Relaxed structures: P-62m Pt2Ge(11-21) on Fm-3m Al(111)

1 cell of Pt2Ge(11-21) on 8 of Al(111), with [2-1-1-3] along [2-31]; the film is strained by −0.2% and −3.2% in the plane and +3.5% along its normal. The learned potential PET-MAD placed the film on the substrate, for up to three pairs of terminations. DFT then relaxed up to 6 Å on each side of the interface, with the rest of the substrate held and the rest of the film rigid, and the same atoms of each slab alone.

The interface (48 Al, 15 Ge and 30 Pt atoms), relaxed in r2SCAN+rVV10:
93
Lattice="-1.4063 7.3076 0 -7.0317 -2.4359 0 0 0 38.4" pbc="T T F"
Al -5.627 -1.633 6.863
Al -7.034 0.803 6.863
Al -4.221 0.803 6.863
Al -1.408 0.803 6.863
Al -5.627 3.239 6.863
Al -2.814 3.239 6.863
Al -4.221 5.675 6.863
Al -1.408 5.675 6.863
Al -7.03 -0.816 9.181
Al -4.217 -0.816 9.181
Al -5.624 1.62 9.181
Al -2.811 1.62 9.181
Al -7.03 4.056 9.181
Al -4.217 4.056 9.181
Al -1.405 4.056 9.181
Al -2.811 6.492 9.181
Al -5.625 0 11.477
Al -2.813 0 11.477
Al 0 0 11.477
Al -7.032 2.436 11.477
Al -4.219 2.436 11.477
Al -1.406 2.436 11.477
Al -5.625 4.872 11.477
Al -2.813 4.872 11.477
Al -5.625 -1.624 13.774
Al -7.032 0.812 13.774
Al -4.219 0.812 13.774
Al -1.406 0.812 13.774
Al -5.625 3.248 13.774
Al -2.813 3.248 13.774
Al -4.219 5.684 13.774
Al -1.406 5.684 13.774
Al -4.221 -0.807 16.045
Al -5.618 1.622 16.03
Al -4.207 4.048 16.044
Al -7.032 4.065 15.991
Al -2.823 6.487 16.037
Al -7.037 -0.787 16.056
Al -2.797 1.611 16.088
Al -1.413 4.055 16.062
Al -7.028 -2.435 18.236
Al -7.037 2.507 18.231
Al -2.792 -0.077 18.335
Al -5.644 0.087 18.292
Al -4.161 2.401 18.282
Al -2.854 4.822 18.34
Al -5.662 4.857 18.251
Al -1.335 2.445 18.396
Pt -4.262 0.654 20.278
Pt -1.349 0.72 20.278
Pt -2.787 3.218 20.336
Pt -7.108 4.176 20.322
Pt -4.399 5.538 20.336
Pt -7.054 1.223 20.363
Ge -5.163 2.894 21.089
Ge -5.989 -0.882 21.233
Ge -2.03 5.483 21.355
Ge -1.938 1.492 22.621
Ge -4.665 5.476 23.01
Pt -3.99 2.998 23.209
Pt -1.24 3.897 23.16
Pt -6.646 4.032 23.327
Pt -6.634 -0.757 23.531
Pt -2.428 6.414 23.59
Pt -3.554 0.369 24.09
Ge -5.85 1.597 24.064
Ge -2.391 4.232 25.369
Ge -7.522 4.985 25.493
Pt -1.434 1.859 25.731
Pt -5.021 5.387 25.73
Pt -5.697 0.001 26.097
Pt -7.002 2.557 26.059
Pt -4.133 2.7 26.098
Pt -2.41 6.397 26.527
Ge -3.246 0.383 26.692
Ge -7.404 0.556 27.801
Ge -5.445 3.885 27.806
Pt -6.283 -1.734 28.307
Pt -2.889 4.096 28.279
Pt -4.853 1.281 28.522
Pt -3.562 -1.201 28.689
Pt -2.055 1.457 28.694
Pt -7.244 2.707 28.919
Ge -2.403 6.411 29.106
Pt -7.126 0.126 30.44
Pt -4.935 3.843 30.427
Ge -4.457 -1.203 31.04
Ge -2.523 2.248 31.035
Pt -2.206 4.631 31.043
Pt -7.795 4.678 31.047
Pt -2.161 -0.23 31.152
Pt -4.676 1.187 31.27
Ge -6.789 2.431 31.503

The strained slab of P-62m Pt2Ge(11-21) alone (15 Ge and 30 Pt atoms), relaxed in r2SCAN+rVV10:
45
Lattice="-1.4063 7.3076 0 -7.0317 -2.4359 0 0 0 25.6" pbc="T T F"
Ge -3.799 3.32 7.41
Ge -5.093 -0.334 7.574
Pt -5.885 4.647 7.579
Pt -3.309 5.837 7.604
Pt -3.005 0.973 7.701
Pt -0.186 0.799 7.776
Pt -1.39 3.339 7.775
Ge -7.875 3.282 8.114
Pt -5.71 1.9 8.382
Ge -1.438 1.598 9.739
Ge -4.326 5.477 9.789
Pt -5.858 -0.519 10.045
Pt -3.583 3.112 10.082
Pt -2.057 6.512 10.316
Pt -6.275 4.082 10.362
Pt -0.876 3.946 10.46
Pt -3.246 0.342 10.889
Ge -5.437 1.726 10.996
Ge -7.558 5.074 12.208
Ge -2.404 4.271 12.282
Pt -1.373 1.862 12.566
Pt -4.96 5.39 12.565
Pt -5.636 0.003 12.932
Pt -6.94 2.56 12.894
Pt -4.072 2.702 12.932
Pt -2.349 6.4 13.362
Ge -3.185 0.386 13.527
Ge -7.343 0.559 14.636
Ge -5.384 3.887 14.641
Pt -6.221 -1.731 15.142
Pt -2.828 4.099 15.114
Pt -4.792 1.284 15.357
Pt -3.501 -1.198 15.524
Pt -1.994 1.46 15.529
Pt -7.182 2.71 15.754
Ge -2.342 6.413 15.941
Pt -7.065 0.128 17.275
Pt -4.874 3.845 17.262
Ge -4.396 -1.2 17.875
Ge -2.462 2.251 17.87
Pt -2.144 4.633 17.878
Pt -7.734 4.681 17.882
Pt -2.1 -0.227 17.987
Pt -4.615 1.189 18.105
Ge -6.727 2.434 18.338
